Relaxed structures: K2Ag2TiSe4

In K2Ag2TiSe4, every K atom was replaced by Li, Na, Rb or Cs. Each began in the structure of K2Ag2TiSe4, and the atoms and the lattice relaxed within its symmetry.

K2Ag2TiSe4 (C222), relaxed in r2SCAN+rVV10 (our DFT code):
{"group": "C222", "cell": {"a": 6.069, "b": 13.337, "c": 6.031}, "sites": [["Ag", "2a", 0, 0, 0], ["Ag", "2c", 0, 0.5, 0.5], ["K", "4k", 0.25, 0.25, 0.262], ["Se", "8l", 0.2233, 0.3875, 0.7769], ["Ti", "2b", 0, 0.5, 0]]}

K2Ag2TiSe4 (C222), relaxed in rMS-RPBEl (VASP):
{"group": "C222", "cell": {"a": 6.207, "b": 13.935, "c": 6.182}, "sites": [["Ag", "2a", 0, 0, 0], ["Ag", "2c", 0, 0.5, 0.5], ["K", "4k", 0.25, 0.25, 0.252], ["Se", "8l", 0.2211, 0.3936, 0.7786], ["Ti", "2b", 0, 0.5, 0]]}

Li2Ag2TiSe4 (C222), unstable to distortion according to a learned potential, relaxed in PBEsol (our DFT code):
{"group": "C222", "cell": {"a": 5.861, "b": 12.718, "c": 6.027}, "sites": [["Ag", "2a", 0, 0, 0], ["Ag", "2c", 0, 0.5, 0.5], ["Li", "4k", 0.25, 0.25, 0.1144], ["Se", "8l", 0.2251, 0.3814, 0.7745], ["Ti", "2b", 0, 0.5, 0]]}

Li2Ag2TiSe4 (C222), unstable to distortion according to a learned potential, relaxed in r2SCAN+rVV10 (our DFT code):
{"group": "C222", "cell": {"a": 5.922, "b": 12.934, "c": 6.059}, "sites": [["Ag", "2a", 0, 0, 0], ["Ag", "2c", 0, 0.5, 0.5], ["Li", "4k", 0.25, 0.25, 0.1105], ["Se", "8l", 0.2228, 0.3823, 0.7769], ["Ti", "2b", 0, 0.5, 0]]}

Li2Ag2TiSe4 (C222), unstable to distortion according to a learned potential, relaxed in rMS-RPBEl (VASP):
{"group": "C222", "cell": {"a": 6.054, "b": 13.149, "c": 6.248}, "sites": [["Ag", "2a", 0, 0, 0], ["Ag", "2c", 0, 0.5, 0.5], ["Li", "4k", 0.25, 0.25, 0.0774], ["Se", "8l", 0.2215, 0.3866, 0.7786], ["Ti", "2b", 0, 0.5, 0]]}

Na2Ag2TiSe4 (C222), unstable to distortion according to a learned potential, relaxed in PBEsol (our DFT code):
{"group": "C222", "cell": {"a": 5.898, "b": 12.868, "c": 5.928}, "sites": [["Ag", "2a", 0, 0, 0], ["Ag", "2c", 0, 0.5, 0.5], ["Na", "4k", 0.25, 0.25, 0.224], ["Se", "8l", 0.226, 0.382, 0.7734], ["Ti", "2b", 0, 0.5, 0]]}

Na2Ag2TiSe4 (C222), unstable to distortion according to a learned potential, relaxed in r2SCAN+rVV10 (our DFT code):
{"group": "C222", "cell": {"a": 5.918, "b": 13.049, "c": 5.955}, "sites": [["Ag", "2a", 0, 0, 0], ["Ag", "2c", 0, 0.5, 0.5], ["Na", "4k", 0.25, 0.25, 0.2213], ["Se", "8l", 0.2241, 0.3823, 0.775], ["Ti", "2b", 0, 0.5, 0]]}

Rb2Ag2TiSe4 (C222), relaxed in r2SCAN+rVV10 (our DFT code):
{"group": "C222", "cell": {"a": 6.137, "b": 13.611, "c": 6.099}, "sites": [["Ag", "2a", 0, 0, 0], ["Ag", "2c", 0, 0.5, 0.5], ["Rb", "4k", 0.25, 0.25, 0.2682], ["Se", "8l", 0.2228, 0.3913, 0.7782], ["Ti", "2b", 0, 0.5, 0]]}

Rb2Ag2TiSe4 (C222), relaxed in rMS-RPBEl (VASP):
{"group": "C222", "cell": {"a": 6.279, "b": 14.317, "c": 6.255}, "sites": [["Ag", "2a", 0, 0, 0], ["Ag", "2c", 0, 0.5, 0.5], ["Rb", "4k", 0.25, 0.25, 0.2574], ["Se", "8l", 0.2203, 0.3978, 0.7798], ["Ti", "2b", 0, 0.5, 0]]}

Cs2Ag2TiSe4 (C222), relaxed in PBEsol (our DFT code):
{"group": "C222", "cell": {"a": 6.139, "b": 14.08, "c": 6.113}, "sites": [["Ag", "2a", 0, 0, 0], ["Ag", "2c", 0, 0.5, 0.5], ["Cs", "4k", 0.25, 0.25, 0.2686], ["Se", "8l", 0.2236, 0.3967, 0.7778], ["Ti", "2b", 0, 0.5, 0]]}

Cs2Ag2TiSe4 (C222), relaxed in r2SCAN+rVV10 (our DFT code):
{"group": "C222", "cell": {"a": 6.206, "b": 14.12, "c": 6.177}, "sites": [["Ag", "2a", 0, 0, 0], ["Ag", "2c", 0, 0.5, 0.5], ["Cs", "4k", 0.25, 0.25, 0.2724], ["Se", "8l", 0.2221, 0.3967, 0.7797], ["Ti", "2b", 0, 0.5, 0]]}

Cs2Ag2TiSe4 (C222), relaxed in rMS-RPBEl (VASP):
{"group": "C222", "cell": {"a": 6.35, "b": 14.831, "c": 6.333}, "sites": [["Ag", "2a", 0, 0, 0], ["Ag", "2c", 0, 0.5, 0.5], ["Cs", "4k", 0.25, 0.25, 0.2607], ["Se", "8l", 0.2193, 0.4026, 0.7812], ["Ti", "2b", 0, 0.5, 0]]}

Rb2Ag2TiSe4 (C222), held on the lattice of K2Ag2TiSe4, relaxed in r2SCAN (our DFT code):
{"group": "C222", "cell": {"a": 6.13, "b": 13.495, "c": 6.094}, "sites": [["Ag", "2a", 0, 0, 0], ["Ag", "2c", 0, 0.5, 0.5], ["Rb", "4k", 0.25, 0.25, 0.2692], ["Se", "8l", 0.223, 0.3907, 0.7781], ["Ti", "2b", 0, 0.5, 0]]}

Rb2Ag2TiSe4 (C222), held on the lattice of K2Ag2TiSe4, relaxed in PBEsol (our DFT code):
{"group": "C222", "cell": {"a": 6.034, "b": 13.239, "c": 6.005}, "sites": [["Ag", "2a", 0, 0, 0], ["Ag", "2c", 0, 0.5, 0.5], ["Rb", "4k", 0.25, 0.25, 0.2682], ["Se", "8l", 0.2262, 0.3891, 0.7752], ["Ti", "2b", 0, 0.5, 0]]}

Rb2Ag2TiSe4 (C222), held on the lattice of K2Ag2TiSe4, relaxed in r2SCAN+rVV10 (our DFT code):
{"group": "C222", "cell": {"a": 6.069, "b": 13.337, "c": 6.031}, "sites": [["Ag", "2a", 0, 0, 0], ["Ag", "2c", 0, 0.5, 0.5], ["Rb", "4k", 0.25, 0.25, 0.2709], ["Se", "8l", 0.225, 0.3891, 0.7765], ["Ti", "2b", 0, 0.5, 0]]}

Rb2Ag2TiSe4 (C222), held on the lattice of K2Ag2TiSe4, relaxed in rMS-RPBEl (VASP):
{"group": "C222", "cell": {"a": 6.208, "b": 13.937, "c": 6.182}, "sites": [["Ag", "2a", 0, 0, 0], ["Ag", "2c", 0, 0.5, 0.5], ["Rb", "4k", 0.25, 0.25, 0.2628], ["Se", "8l", 0.2224, 0.395, 0.778], ["Ti", "2b", 0, 0.5, 0]]}
